Relaxed structures from a DFT study of interstitial H in amorphous In-Ga-Zn oxide (In:Ga:Zn = 2:1:2)

They can include metastable forms and reference structures, such as a clean host or a free molecule. Learned potentials proposed many of the starting structures, and made any amorphous part.

A periodic cell (Ga14HIn28O91Zn28, charge +1), relaxed in r2SCAN:
162
Lattice="12.712 0 0 0 12.712 0 0 0 12.712" pbc="T T T"
In 6.551 3.431 0.015
Ga 1.818 4.252 0.035
O 2.519 2.511 0.116
O 8.111 7.494 0.146
In 9.051 5.567 0.343
In 0.515 11.861 0.35
O 7.917 1.952 0.566
H 8.647 8.185 0.599
O 10.004 3.551 0.745
O 0.386 5.521 0.701
Zn 3.768 6.181 0.71
O 10.233 0.419 0.767
Zn 11.872 3.799 0.777
In 1.816 8.887 0.911
O 9.551 9.633 0.951
O 7.375 11.742 1.001
O 5.22 2.064 1.05
O 5.502 6.513 1.342
Zn 5.708 8.433 1.25
Ga 10.894 8.494 1.462
Zn 3.734 11.249 1.497
O 10.404 6.708 1.592
Zn 6.52 0.639 1.672
O 0.131 0.693 1.717
O 7.45 4.567 1.713
O 2.761 4.764 1.655
O 3.973 9.301 1.789
O 1.786 10.915 1.825
Zn 3.771 3.075 1.963
Zn 8.261 10.444 2.21
In 8.756 2.971 2.402
O 1.699 7.51 2.508
O 12.615 3.489 2.59
In 11.07 0.143 2.654
O 12.031 9.274 2.719
O 4.939 12.142 2.736
Ga 0.974 1.96 2.773
In 1.04 5.381 2.806
Ga 6.169 5.578 2.756
O 6.739 9.328 2.767
O 2.741 1.819 2.97
O 9.531 11.543 3.205
O 7.285 1.632 3.314
O 5.138 4.021 3.316
Zn 10.373 6.437 3.589
In 3.434 8.341 3.577
Ga 5.74 10.717 3.619
O 10.012 1.615 3.728
O 9.694 4.465 3.661
Zn 1.331 10.819 3.679
Ga 0.254 8.089 3.803
O 9.683 8.404 3.824
O 12.316 6.399 3.931
Zn 3.644 0.422 3.968
O 4.604 6.73 4.01
O 7.229 6.341 4.115
Zn 7.836 8.298 4.14
Ga 5.96 2.585 4.236
O 12.238 11.691 4.165
In 10.685 10.149 4.442
O 0.267 1.756 4.527
O 2.03 4.625 4.488
In 8.477 0.222 4.59
In 11.164 3.201 4.564
Zn 3.842 4.987 4.557
O 1.682 9.062 4.588
O 4.451 9.877 4.595
O 7.029 11.408 4.692
O 2.258 12.102 4.859
O 4.866 1.412 5.071
Ga 0.63 0.108 5.264
In 8.36 4.963 5.36
O 6.837 3.508 5.535
O 12.003 8.74 5.608
Zn 1.454 3.347 5.66
O 10.072 6.201 5.809
In 5.799 7.036 5.773
O 9.598 11.357 5.877
O 7.236 8.68 6.027
O 9.567 3.427 6.251
O 12.265 3.701 6.252
O 4.519 5.296 6.374
Zn 1.08 8.713 6.472
Zn 5.737 0.637 6.602
O 7.712 0.629 6.557
Ga 10.92 7.626 6.59
In 3.945 10.158 6.555
In 7.542 10.762 6.635
O 4.465 8.148 6.933
O 12.634 12.706 6.929
O 7.284 5.908 7.028
O 1.775 2.204 7.13
Zn 10.655 12.319 7.096
O 5.46 11.438 7.236
In 5.829 3.949 7.305
Zn 8.671 2.125 7.411
In 10.718 4.738 7.413
O 2.054 10.14 7.361
O 9.721 8.687 7.469
O 1.622 7.295 7.622
Zn 8.051 7.655 7.573
In 12.478 2.136 7.825
O 4.872 2.048 7.898
In 3.621 6.495 7.92
O 10.439 1.365 8.018
O 11.528 6.652 8.073
Ga 3.086 1.601 8.243
In 0.934 11.664 8.513
O 2.897 12.518 8.505
O 7.383 3.07 8.606
O 8.223 10.613 8.595
In 0.64 5.771 8.726
O 2.543 4.912 8.8
O 11.013 11.381 8.791
O 12.189 3.968 8.927
Ga 9.947 9.89 8.862
O 5.432 5.104 9.1
Zn 2.205 8.976 9.058
Zn 4.636 11.718 9.077
O 9.607 5.018 9.176
O 0.154 0.817 9.546
Zn 6.206 1.829 9.522
In 7.554 5.094 9.55
O 0.539 9.876 9.542
O 8.027 7.277 9.552
O 3.462 7.599 9.71
Zn 10.233 6.917 9.76
Zn 7.694 11.907 9.924
O 5.973 0.013 10.032
In 10.791 0.45 9.964
O 2.911 2.207 10.015
O 3.736 10.234 9.959
In 3.936 4.057 10.13
O 10.548 8.857 10.298
Zn 10.925 4.079 10.481
O 0.47 6.685 10.619
O 9.008 0.233 11.006
Zn 2.321 6.707 10.978
In 1.123 1.872 11.089
O 10.667 2.277 11.056
O 5.35 2.731 11.101
In 7.637 8.517 11.115
Zn 4.27 8.689 11.082
Ga 12.223 9.628 11.098
O 7.925 10.514 11.322
Zn 2.798 11.203 11.255
O 10.634 5.816 11.518
O 7.678 4.765 11.609
O 3.152 5.098 11.741
O 1.913 0.099 11.818
O 11.552 11.271 11.826
O 0.269 3.555 11.854
O 1.303 10.112 12.034
In 4.047 1.271 12.102
O 5.822 9.066 12.087
Ga 12.192 6.555 12.176
Zn 6.193 11.066 12.308
Ga 9.537 1.786 12.407
O 3.067 7.729 12.454
In 9.44 11.427 12.512
O 4.4 11.906 12.458
O 12.148 8.357 12.68

A periodic cell (Ga14HIn28O91Zn28, charge +1), relaxed in HSE06:
162
Lattice="12.712 0 0 0 12.712 0 0 0 12.712" pbc="T T T"
In 6.575 3.415 0.01
Ga 1.826 4.23 0.031
O 2.545 2.497 0.093
O 8.126 7.476 0.123
In 9.069 5.557 0.331
In 0.518 11.838 0.361
O 7.931 1.95 0.568
H 8.65 8.16 0.59
O 0.391 5.507 0.684
Zn 3.774 6.164 0.71
O 10.232 0.398 0.762
O 10.006 3.546 0.751
Zn 11.878 3.787 0.769
In 1.867 8.882 0.912
O 9.541 9.626 0.947
O 7.369 11.75 0.994
O 5.239 2.084 1.065
Zn 5.697 8.432 1.265
O 5.489 6.516 1.385
Ga 10.896 8.489 1.427
Zn 3.736 11.257 1.51
O 2.753 4.751 1.645
O 10.376 6.716 1.591
Zn 6.529 0.643 1.691
O 0.118 0.652 1.74
O 7.454 4.556 1.702
O 3.966 9.3 1.804
O 1.788 10.903 1.822
Zn 3.773 3.078 1.99
Zn 8.252 10.453 2.192
In 8.76 2.974 2.399
O 1.702 7.515 2.497
O 12.628 3.482 2.574
In 11.047 0.134 2.652
O 12.002 9.261 2.713
Ga 0.955 1.943 2.77
In 1.041 5.372 2.793
Ga 6.191 5.553 2.753
O 6.734 9.342 2.779
O 4.936 12.134 2.753
O 2.721 1.812 2.951
O 9.517 11.543 3.214
O 7.295 1.647 3.324
O 5.143 4.029 3.336
Zn 10.374 6.442 3.584
In 3.421 8.351 3.59
Ga 5.732 10.717 3.641
O 10.006 1.606 3.724
O 9.681 4.451 3.669
Zn 1.312 10.823 3.672
Ga 0.247 8.088 3.78
O 12.322 6.399 3.901
O 9.668 8.4 3.873
Zn 3.633 0.437 3.974
O 7.214 6.332 4.119
O 4.576 6.763 4.065
Zn 7.818 8.294 4.149
O 12.209 11.683 4.165
Ga 5.972 2.595 4.25
In 10.671 10.14 4.438
O 0.241 1.755 4.521
O 2.033 4.618 4.467
In 8.472 0.213 4.59
In 11.129 3.189 4.577
Zn 3.838 5.011 4.58
O 1.663 9.059 4.57
O 4.431 9.886 4.608
O 7.02 11.413 4.71
O 2.221 12.126 4.828
O 4.877 1.414 5.062
Ga 0.598 0.106 5.25
In 8.355 4.974 5.368
O 6.831 3.528 5.55
Zn 1.419 3.344 5.631
O 11.997 8.738 5.607
O 10.074 6.193 5.809
In 5.796 7.027 5.79
O 9.597 11.35 5.876
O 7.218 8.683 6.037
O 12.242 3.689 6.24
O 9.561 3.449 6.254
O 4.512 5.298 6.407
O 7.722 0.645 6.537
Zn 1.082 8.726 6.463
Zn 5.747 0.632 6.591
Ga 10.911 7.627 6.579
In 3.982 10.125 6.579
In 7.548 10.751 6.632
O 12.642 12.702 6.928
O 7.275 5.92 7.018
O 4.492 8.14 6.966
O 1.77 2.232 7.131
Zn 10.662 12.312 7.095
O 5.466 11.43 7.236
In 5.835 3.961 7.319
Zn 8.665 2.141 7.401
In 10.719 4.749 7.405
O 2.081 10.144 7.353
O 9.72 8.667 7.487
O 1.617 7.289 7.6
Zn 8.031 7.664 7.592
In 12.484 2.151 7.82
O 4.875 2.057 7.887
In 3.599 6.509 7.919
O 10.451 1.381 7.994
O 11.535 6.649 8.054
Ga 3.087 1.622 8.226
In 0.96 11.69 8.498
O 2.899 12.543 8.505
O 7.385 3.077 8.61
O 8.222 10.602 8.581
In 0.638 5.785 8.722
O 2.545 4.954 8.842
O 10.985 11.4 8.803
O 12.184 3.985 8.905
Ga 9.947 9.894 8.858
O 5.452 5.078 9.125
Zn 2.217 9.011 9.061
Zn 4.641 11.736 9.075
O 9.598 5.04 9.157
O 0.147 0.838 9.537
Zn 6.191 1.839 9.522
In 7.561 5.09 9.566
O 8.003 7.279 9.571
O 0.562 9.935 9.553
Zn 10.241 6.928 9.748
O 3.457 7.622 9.699
In 10.782 0.492 9.927
Zn 7.711 11.893 9.923
O 5.998 0.013 10.017
O 2.913 2.23 9.991
O 3.746 10.257 9.973
In 3.941 4.057 10.136
O 10.579 8.862 10.275
Zn 10.908 4.083 10.454
O 0.494 6.679 10.612
O 9.042 0.207 11.001
O 10.628 2.29 11.042
Zn 2.35 6.689 10.966
In 1.156 1.859 11.074
O 5.349 2.724 11.117
In 7.623 8.514 11.126
Zn 4.272 8.698 11.079
Ga 12.237 9.628 11.097
O 7.938 10.499 11.32
Zn 2.787 11.207 11.267
O 10.648 5.809 11.511
O 7.691 4.75 11.614
O 3.161 5.082 11.745
O 1.874 0.085 11.819
O 0.289 3.512 11.864
O 11.567 11.228 11.88
O 1.316 10.084 12.05
In 4.077 1.282 12.139
O 5.826 9.069 12.096
Ga 12.21 6.545 12.157
Zn 6.197 11.072 12.307
Ga 9.544 1.765 12.41
O 3.091 7.716 12.45
In 9.465 11.405 12.495
O 4.396 11.931 12.467
O 12.133 8.338 12.658

A periodic cell (Ga14In28O91Zn28), relaxed in r2SCAN:
161
Lattice="12.712 0 0 0 12.712 0 0 0 12.712" pbc="T T T"
In 6.514 3.432 0.03
Ga 1.797 4.299 0.028
O 2.507 2.56 0.07
O 7.974 7.508 0.329
In 0.483 11.893 0.321
In 8.93 5.66 0.363
O 7.892 1.963 0.565
O 10.229 0.494 0.749
O 9.962 3.595 0.738
O 0.358 5.573 0.709
Zn 11.827 3.855 0.781
Zn 3.627 6.355 0.818
In 1.273 8.822 0.928
O 9.748 9.88 0.986
O 7.357 11.756 0.989
O 5.181 2.062 1.06
Zn 6.177 8.277 1.192
O 5.402 6.494 1.39
Zn 3.76 11.163 1.429
O 10.436 6.643 1.593
Ga 10.704 8.475 1.589
Zn 6.427 0.599 1.714
O 7.385 4.563 1.738
O 2.739 4.767 1.651
O 0.129 0.636 1.75
O 1.836 10.804 1.768
Zn 3.754 3.099 1.983
O 4.538 9.466 2.002
Zn 8.318 10.469 2.165
In 8.716 2.974 2.387
O 1.81 7.442 2.506
O 12.266 9.12 2.499
In 11.027 0.147 2.637
O 12.604 3.475 2.574
O 4.928 12.128 2.721
Ga 0.959 1.947 2.769
In 1.057 5.345 2.82
Ga 6.105 5.578 2.796
O 6.989 9.25 2.809
O 2.724 1.795 2.935
O 7.236 1.645 3.313
O 9.516 11.575 3.255
O 5.09 4.014 3.355
In 3.519 8.349 3.435
Ga 5.702 10.54 3.452
Zn 10.454 6.321 3.57
O 9.862 8.46 3.62
Zn 1.38 10.789 3.628
O 9.964 1.606 3.719
O 9.684 4.431 3.672
Ga 0.316 8.058 3.816
Zn 3.668 0.397 3.924
O 12.374 6.373 3.971
O 4.617 6.713 4.043
O 7.25 6.333 4.119
Zn 8.012 8.225 4.126
O 12.246 11.62 4.12
Ga 5.927 2.591 4.263
O 0.223 1.709 4.505
O 2.043 4.554 4.484
In 10.678 10.198 4.508
In 8.379 0.205 4.562
In 11.127 3.145 4.577
Zn 3.828 5.01 4.632
O 1.746 9.038 4.559
O 6.925 11.389 4.635
O 4.564 9.718 4.668
O 2.247 12.094 4.808
O 4.818 1.424 5.085
Ga 0.611 0.061 5.237
In 8.348 4.965 5.377
O 6.816 3.519 5.554
O 12.033 8.745 5.57
Zn 1.444 3.308 5.667
O 10.084 6.234 5.742
In 5.817 7.094 5.772
O 9.56 11.348 5.9
O 7.345 8.642 5.986
O 12.253 3.671 6.236
O 9.557 3.437 6.265
O 4.534 5.35 6.415
Zn 1.139 8.713 6.446
O 7.682 0.651 6.535
Zn 5.701 0.638 6.606
Ga 10.959 7.622 6.572
In 3.986 10.117 6.566
In 7.473 10.744 6.571
O 12.606 12.679 6.902
O 1.749 2.176 7.132
O 7.299 5.915 7.056
O 4.622 8.174 7.112
Zn 10.6 12.345 7.111
In 5.815 3.973 7.33
O 2.084 10.154 7.342
O 5.443 11.45 7.254
Zn 8.647 2.13 7.423
In 10.742 4.74 7.399
O 9.755 8.672 7.45
Zn 8.06 7.666 7.612
O 1.681 7.334 7.652
In 12.456 2.126 7.836
O 4.86 2.068 7.9
O 10.423 1.374 8.039
In 3.703 6.527 8.03
O 11.569 6.638 8.034
Ga 3.077 1.631 8.257
O 8.171 10.607 8.532
In 0.947 11.677 8.485
O 2.889 12.547 8.523
O 7.365 3.09 8.618
In 0.682 5.784 8.741
O 2.568 4.911 8.775
Ga 9.887 9.905 8.827
O 10.959 11.386 8.777
O 12.203 3.978 8.921
O 9.61 5.022 9.139
O 5.413 5.138 9.134
Zn 2.199 8.992 9.066
Zn 4.607 11.716 9.101
O 0.155 0.82 9.539
Zn 6.184 1.849 9.537
O 0.503 9.889 9.483
In 7.555 5.127 9.556
O 8.074 7.298 9.59
Zn 10.213 6.926 9.739
O 3.419 7.618 9.825
Zn 7.669 11.892 9.89
O 5.958 0.024 10.012
In 10.802 0.417 10.012
O 2.876 2.261 10.007
O 3.683 10.242 9.982
In 3.902 4.114 10.197
O 10.506 8.885 10.27
Zn 10.902 4.095 10.466
O 0.417 6.659 10.634
O 8.948 0.301 10.958
Ga 12.143 9.703 11.03
In 1.102 1.909 11.083
O 10.681 2.291 11.051
O 5.305 2.743 11.112
Zn 2.227 6.855 11.115
Zn 4.251 8.729 11.174
In 7.794 8.482 11.28
O 7.962 10.52 11.293
Zn 2.74 11.189 11.286
O 10.55 5.83 11.503
O 7.665 4.719 11.596
O 11.513 11.422 11.68
O 1.909 0.132 11.828
O 3.101 5.218 11.765
O 0.242 3.589 11.869
O 1.152 10.159 12.004
In 4.017 1.266 12.117
O 5.856 9.065 12.063
Ga 12.091 6.558 12.179
Zn 6.193 11.022 12.306
Ga 9.516 1.869 12.398
O 4.39 11.899 12.42
In 9.404 11.527 12.474
O 2.905 7.928 12.611
O 12.041 8.367 12.617

A periodic cell (Ga14In28O91Zn28), relaxed in HSE06:
161
Lattice="12.712 0 0 0 12.712 0 0 0 12.712" pbc="T T T"
O 2.525 2.553 0.044
In 6.533 3.413 0.027
Ga 1.799 4.284 0.023
O 7.946 7.485 0.305
In 0.484 11.885 0.321
In 8.932 5.664 0.353
O 7.905 1.962 0.568
O 10.23 0.475 0.744
O 9.963 3.587 0.745
O 0.359 5.562 0.691
Zn 11.831 3.848 0.773
Zn 3.616 6.352 0.828
In 1.28 8.814 0.921
O 9.757 9.883 0.992
O 7.36 11.762 0.984
O 5.197 2.081 1.079
Zn 6.159 8.278 1.206
O 5.38 6.504 1.439
Zn 3.761 11.157 1.446
O 2.728 4.755 1.642
O 10.401 6.657 1.595
Ga 10.727 8.474 1.557
Zn 6.433 0.596 1.736
O 7.383 4.555 1.728
O 0.114 0.597 1.769
O 1.829 10.793 1.754
Zn 3.756 3.107 2.013
O 4.525 9.459 2.023
Zn 8.32 10.474 2.158
In 8.716 2.981 2.384
O 12.625 3.469 2.55
O 1.821 7.439 2.496
O 12.27 9.108 2.486
In 11.004 0.14 2.635
O 4.93 12.123 2.732
Ga 0.942 1.931 2.761
In 1.059 5.334 2.811
Ga 6.12 5.56 2.797
O 6.985 9.267 2.813
O 2.707 1.787 2.913
O 7.246 1.658 3.324
O 9.504 11.582 3.269
O 5.097 4.022 3.378
In 3.512 8.35 3.45
Ga 5.696 10.539 3.47
Zn 10.454 6.32 3.563
O 9.855 8.472 3.646
Zn 1.356 10.786 3.614
O 9.959 1.601 3.715
O 9.674 4.418 3.681
Ga 0.312 8.052 3.801
Zn 3.657 0.407 3.926
O 12.378 6.369 3.942
O 7.242 6.324 4.12
O 4.596 6.738 4.096
Zn 8 8.227 4.126
O 12.215 11.612 4.12
Ga 5.939 2.598 4.279
O 0.199 1.709 4.496
O 2.046 4.55 4.472
O 1.731 9.031 4.542
In 10.662 10.195 4.514
In 8.37 0.199 4.564
In 11.088 3.13 4.596
Zn 3.822 5.029 4.658
O 4.537 9.739 4.672
O 6.922 11.389 4.654
O 2.208 12.113 4.769
O 4.831 1.419 5.076
Ga 0.58 0.059 5.218
In 8.345 4.973 5.384
Zn 1.404 3.303 5.637
O 6.812 3.536 5.568
O 12.029 8.738 5.569
O 10.084 6.226 5.74
In 5.822 7.077 5.788
O 9.561 11.336 5.909
O 7.332 8.64 5.991
O 12.227 3.656 6.229
O 9.55 3.457 6.274
O 4.531 5.345 6.448
Zn 1.144 8.729 6.436
O 7.696 0.667 6.518
Zn 5.714 0.628 6.595
Ga 10.955 7.618 6.563
In 4.026 10.087 6.585
In 7.483 10.728 6.569
O 12.617 12.671 6.898
O 7.294 5.924 7.048
O 1.74 2.199 7.129
O 4.643 8.159 7.127
Zn 10.61 12.337 7.118
In 5.824 3.98 7.346
O 2.119 10.16 7.327
O 5.455 11.438 7.253
Zn 8.649 2.14 7.425
In 10.741 4.749 7.397
O 9.758 8.647 7.469
O 1.681 7.338 7.64
Zn 8.047 7.671 7.627
In 12.46 2.138 7.84
O 4.865 2.077 7.889
O 10.439 1.382 8.028
In 3.687 6.538 8.028
O 11.58 6.628 8.012
Ga 3.08 1.656 8.235
O 8.168 10.578 8.524
In 0.987 11.704 8.458
O 2.901 12.574 8.515
O 7.367 3.093 8.627
In 0.682 5.797 8.734
O 2.569 4.951 8.808
Ga 9.889 9.9 8.827
O 10.928 11.397 8.793
O 12.199 3.994 8.902
O 9.604 5.04 9.128
Zn 2.209 9.016 9.057
Zn 4.616 11.729 9.097
O 5.432 5.116 9.157
O 0.155 0.835 9.533
Zn 6.167 1.853 9.543
O 0.532 9.951 9.476
In 7.562 5.117 9.575
O 8.063 7.295 9.611
Zn 10.214 6.936 9.741
O 3.42 7.638 9.812
Zn 7.688 11.869 9.89
O 5.987 0.017 9.994
In 10.805 0.436 9.997
O 2.871 2.294 9.972
O 3.685 10.267 9.991
In 3.908 4.115 10.201
O 10.556 8.888 10.249
Zn 10.893 4.096 10.448
O 0.436 6.656 10.623
O 8.976 0.269 10.955
O 10.648 2.297 11.039
Ga 12.163 9.726 11.013
In 1.135 1.906 11.065
O 5.296 2.731 11.131
Zn 2.255 6.83 11.097
Zn 4.232 8.744 11.179
In 7.744 8.472 11.282
O 7.975 10.495 11.296
Zn 2.731 11.204 11.292
O 10.561 5.828 11.502
O 7.67 4.707 11.603
O 11.528 11.415 11.698
O 1.888 0.134 11.834
O 3.109 5.202 11.768
O 0.257 3.554 11.872
O 1.151 10.149 12.006
O 5.841 9.077 12.071
In 4.035 1.274 12.168
Ga 12.111 6.554 12.159
Zn 6.198 11.031 12.312
Ga 9.527 1.857 12.409
O 4.386 11.921 12.435
In 9.424 11.507 12.458
O 2.898 7.918 12.602
O 12.053 8.353 12.621

A periodic cell (Ga14HIn28O91Zn28, charge +1), relaxed in r2SCAN:
162
Lattice="12.712 0 0 0 12.712 0 0 0 12.712" pbc="T T T"
In 6.525 3.439 0.025
Ga 1.801 4.297 0.039
O 2.494 2.556 0.092
O 8.082 7.547 0.141
In 8.997 5.577 0.347
In 0.474 11.882 0.335
H 8.65 8.252 0.539
O 7.894 1.961 0.562
O 9.984 3.554 0.748
O 0.366 5.565 0.722
O 10.208 0.423 0.775
Zn 11.851 3.818 0.789
Zn 3.671 6.315 0.807
In 1.317 8.828 0.94
O 9.558 9.657 0.942
O 7.352 11.752 0.999
O 5.188 2.075 1.055
Zn 5.919 8.393 1.242
O 5.467 6.514 1.341
Zn 3.724 11.227 1.449
O 10.359 6.657 1.618
Zn 6.434 0.612 1.71
O 0.125 0.66 1.739
O 7.425 4.58 1.719
O 2.753 4.777 1.662
Ga 10.761 8.473 1.652
O 1.812 10.825 1.782
Zn 3.761 3.099 1.986
O 4.427 9.492 2.021
Zn 8.28 10.495 2.213
In 8.724 2.961 2.393
O 1.788 7.462 2.531
O 12.258 9.17 2.545
O 12.617 3.48 2.583
In 11.051 0.149 2.661
O 4.925 12.143 2.733
Ga 0.968 1.951 2.778
In 1.06 5.351 2.83
Ga 6.137 5.597 2.776
O 6.927 9.247 2.783
O 2.733 1.808 2.95
O 9.547 11.54 3.238
O 7.245 1.64 3.312
O 5.123 4.03 3.337
In 3.485 8.355 3.497
Ga 5.685 10.572 3.486
Zn 10.435 6.306 3.591
O 9.855 8.47 3.637
Zn 1.372 10.805 3.647
O 9.966 1.591 3.736
O 9.688 4.412 3.678
Ga 0.31 8.066 3.839
Zn 3.664 0.415 3.948
O 12.356 6.383 3.954
O 4.635 6.724 4.01
O 7.267 6.338 4.108
Zn 7.996 8.241 4.109
O 12.249 11.634 4.146
Ga 5.936 2.595 4.255
O 0.217 1.711 4.508
O 2.051 4.582 4.5
In 10.689 10.195 4.533
In 8.398 0.203 4.567
In 11.136 3.137 4.592
Zn 3.847 5.012 4.606
O 1.734 9.056 4.585
O 6.962 11.373 4.623
O 4.556 9.736 4.686
O 2.251 12.102 4.823
O 4.83 1.435 5.09
Ga 0.62 0.077 5.256
In 8.352 4.953 5.374
O 6.827 3.506 5.556
O 12.037 8.739 5.58
Zn 1.459 3.348 5.699
O 10.083 6.224 5.75
In 5.821 7.089 5.763
O 9.564 11.362 5.902
O 7.34 8.652 5.968
O 9.563 3.43 6.274
O 12.26 3.675 6.252
O 4.537 5.351 6.398
O 7.685 0.632 6.543
Zn 1.135 8.719 6.469
Zn 5.706 0.645 6.611
Ga 10.969 7.606 6.575
In 3.991 10.119 6.594
In 7.483 10.748 6.584
O 12.612 12.684 6.919
O 7.303 5.907 7.037
O 1.758 2.182 7.141
O 4.622 8.166 7.101
Zn 10.612 12.346 7.118
In 5.81 3.968 7.318
O 5.457 11.452 7.262
Zn 8.648 2.12 7.419
In 10.738 4.729 7.418
O 9.764 8.675 7.432
O 2.088 10.154 7.36
Zn 8.083 7.651 7.555
O 1.68 7.329 7.656
In 12.463 2.122 7.843
O 4.862 2.067 7.909
O 10.424 1.372 8.049
In 3.702 6.523 8.02
O 11.569 6.627 8.042
Ga 3.08 1.63 8.268
In 0.955 11.676 8.498
O 2.897 12.546 8.538
O 7.368 3.083 8.614
O 8.174 10.568 8.559
In 0.683 5.781 8.745
O 2.57 4.909 8.778
Ga 9.912 9.886 8.825
O 10.96 11.381 8.787
O 12.21 3.97 8.934
O 5.418 5.135 9.121
Zn 2.189 8.98 9.073
Zn 4.617 11.723 9.11
O 9.62 5.024 9.171
Zn 6.186 1.843 9.537
In 7.558 5.1 9.543
O 8.042 7.279 9.534
O 0.506 9.889 9.496
O 0.153 0.811 9.552
Zn 10.227 6.913 9.761
O 3.42 7.615 9.82
Zn 7.687 11.898 9.884
O 5.973 0.02 10.028
In 10.799 0.413 10.008
O 2.888 2.249 10.029
O 3.684 10.252 9.991
In 3.912 4.11 10.187
O 10.527 8.857 10.263
Zn 10.94 4.069 10.489
O 0.428 6.68 10.636
O 8.971 0.252 10.993
Ga 12.158 9.671 11.046
In 1.097 1.907 11.092
O 10.683 2.265 11.074
O 5.321 2.753 11.109
Zn 2.246 6.825 11.11
In 7.589 8.527 11.067
Zn 4.178 8.749 11.198
O 7.899 10.519 11.303
Zn 2.728 11.213 11.273
O 10.583 5.806 11.524
O 7.641 4.784 11.608
O 11.492 11.344 11.748
O 1.888 0.13 11.841
O 3.117 5.199 11.772
O 0.243 3.598 11.859
O 1.172 10.144 12.011
In 4.014 1.289 12.111
O 5.808 9.065 12.081
Ga 12.123 6.554 12.186
Zn 6.172 11.076 12.298
Ga 9.517 1.796 12.407
O 4.379 11.921 12.431
In 9.398 11.445 12.499
O 2.922 7.896 12.622
O 12.058 8.354 12.671

A periodic cell (Ga14HIn28O91Zn28, charge +1), relaxed in HSE06:
162
Lattice="12.712 0 0 0 12.712 0 0 0 12.712" pbc="T T T"
In 6.549 3.422 0.023
Ga 1.81 4.277 0.035
O 2.523 2.545 0.069
O 8.109 7.527 0.116
In 9.017 5.565 0.338
In 0.474 11.866 0.337
H 8.662 8.228 0.528
O 7.911 1.96 0.565
O 0.374 5.547 0.702
O 10.212 0.405 0.768
O 9.988 3.551 0.754
Zn 11.858 3.806 0.777
Zn 3.669 6.306 0.81
In 1.329 8.816 0.931
O 9.559 9.651 0.938
O 7.354 11.758 0.993
O 5.209 2.091 1.072
Zn 5.879 8.403 1.269
O 5.455 6.52 1.381
Zn 3.721 11.222 1.466
O 10.34 6.66 1.623
Ga 10.772 8.466 1.625
Zn 6.44 0.608 1.733
O 7.429 4.57 1.709
O 2.748 4.765 1.654
O 0.113 0.617 1.762
O 1.799 10.811 1.769
Zn 3.764 3.103 2.01
O 4.39 9.479 2.038
Zn 8.278 10.492 2.197
In 8.728 2.963 2.389
O 1.785 7.463 2.523
O 12.244 9.165 2.543
O 12.64 3.472 2.556
In 11.027 0.141 2.657
O 4.925 12.135 2.745
Ga 0.951 1.933 2.77
In 1.06 5.341 2.819
Ga 6.155 5.577 2.772
O 6.909 9.272 2.795
O 2.716 1.801 2.932
O 9.528 11.546 3.245
O 7.257 1.653 3.323
O 5.129 4.038 3.355
In 3.467 8.361 3.519
Ga 5.678 10.579 3.516
Zn 10.434 6.303 3.588
Zn 1.341 10.803 3.633
O 9.963 1.583 3.733
O 9.677 4.396 3.688
O 9.836 8.479 3.651
Ga 0.298 8.06 3.824
O 12.359 6.378 3.929
Zn 3.651 0.425 3.953
O 7.256 6.331 4.109
O 4.61 6.753 4.059
Zn 7.976 8.245 4.112
O 12.213 11.631 4.146
Ga 5.949 2.603 4.269
O 0.199 1.719 4.503
O 2.051 4.58 4.485
In 10.672 10.19 4.525
In 8.392 0.194 4.569
In 11.095 3.121 4.614
Zn 3.84 5.032 4.627
O 1.71 9.05 4.57
O 6.954 11.38 4.65
O 4.52 9.765 4.693
O 2.209 12.123 4.783
O 4.845 1.43 5.079
Ga 0.587 0.077 5.238
In 8.346 4.963 5.381
O 6.822 3.524 5.568
O 12.025 8.735 5.579
Zn 1.418 3.331 5.657
O 10.08 6.22 5.745
In 5.821 7.072 5.777
O 9.565 11.347 5.906
O 7.323 8.652 5.977
O 12.234 3.66 6.243
O 9.555 3.453 6.283
O 4.532 5.348 6.428
O 7.7 0.648 6.527
Zn 1.134 8.737 6.461
Zn 5.72 0.637 6.6
Ga 10.959 7.605 6.568
In 4.031 10.091 6.619
In 7.495 10.737 6.586
O 12.623 12.68 6.916
O 7.293 5.917 7.027
O 1.751 2.208 7.139
O 4.641 8.152 7.116
Zn 10.623 12.335 7.12
In 5.819 3.979 7.333
O 2.12 10.161 7.348
O 5.47 11.442 7.265
Zn 8.648 2.133 7.418
In 10.738 4.74 7.414
O 9.762 8.648 7.461
O 1.678 7.337 7.648
Zn 8.061 7.658 7.577
In 12.47 2.138 7.844
O 4.869 2.078 7.896
O 10.439 1.383 8.03
In 3.685 6.534 8.02
O 11.581 6.619 8.018
Ga 3.085 1.655 8.246
In 0.992 11.704 8.473
O 2.908 12.573 8.528
O 7.371 3.092 8.623
O 8.173 10.552 8.551
In 0.683 5.796 8.74
O 2.571 4.949 8.815
Ga 9.912 9.885 8.829
O 10.927 11.396 8.804
O 12.204 3.988 8.914
O 5.435 5.114 9.143
Zn 2.197 9.004 9.066
Zn 4.626 11.741 9.108
O 9.612 5.05 9.156
O 0.151 0.83 9.544
Zn 6.17 1.855 9.539
O 0.529 9.95 9.49
In 7.563 5.097 9.562
O 8.018 7.281 9.558
Zn 10.231 6.925 9.758
O 3.423 7.636 9.809
Zn 7.701 11.882 9.887
O 5.998 0.022 10.015
In 10.796 0.447 9.979
O 2.892 2.275 9.999
O 3.694 10.274 10.003
In 3.918 4.111 10.192
O 10.57 8.861 10.249
Zn 10.927 4.073 10.466
O 0.447 6.681 10.627
O 9.002 0.227 10.991
Ga 12.18 9.689 11.034
In 1.136 1.898 11.074
O 10.647 2.276 11.059
O 5.318 2.747 11.128
Zn 2.274 6.805 11.094
In 7.566 8.52 11.086
Zn 4.172 8.759 11.2
O 7.911 10.501 11.305
Zn 2.72 11.222 11.281
O 10.601 5.802 11.521
O 7.656 4.767 11.615
O 1.86 0.124 11.844
O 3.126 5.183 11.774
O 11.507 11.32 11.782
O 0.267 3.558 11.863
O 1.177 10.126 12.01
O 5.805 9.066 12.095
In 4.045 1.296 12.153
Ga 12.146 6.547 12.17
Zn 6.177 11.079 12.305
Ga 9.524 1.776 12.409
O 4.375 11.942 12.446
In 9.419 11.426 12.483
O 2.924 7.883 12.616
O 12.073 8.334 12.68
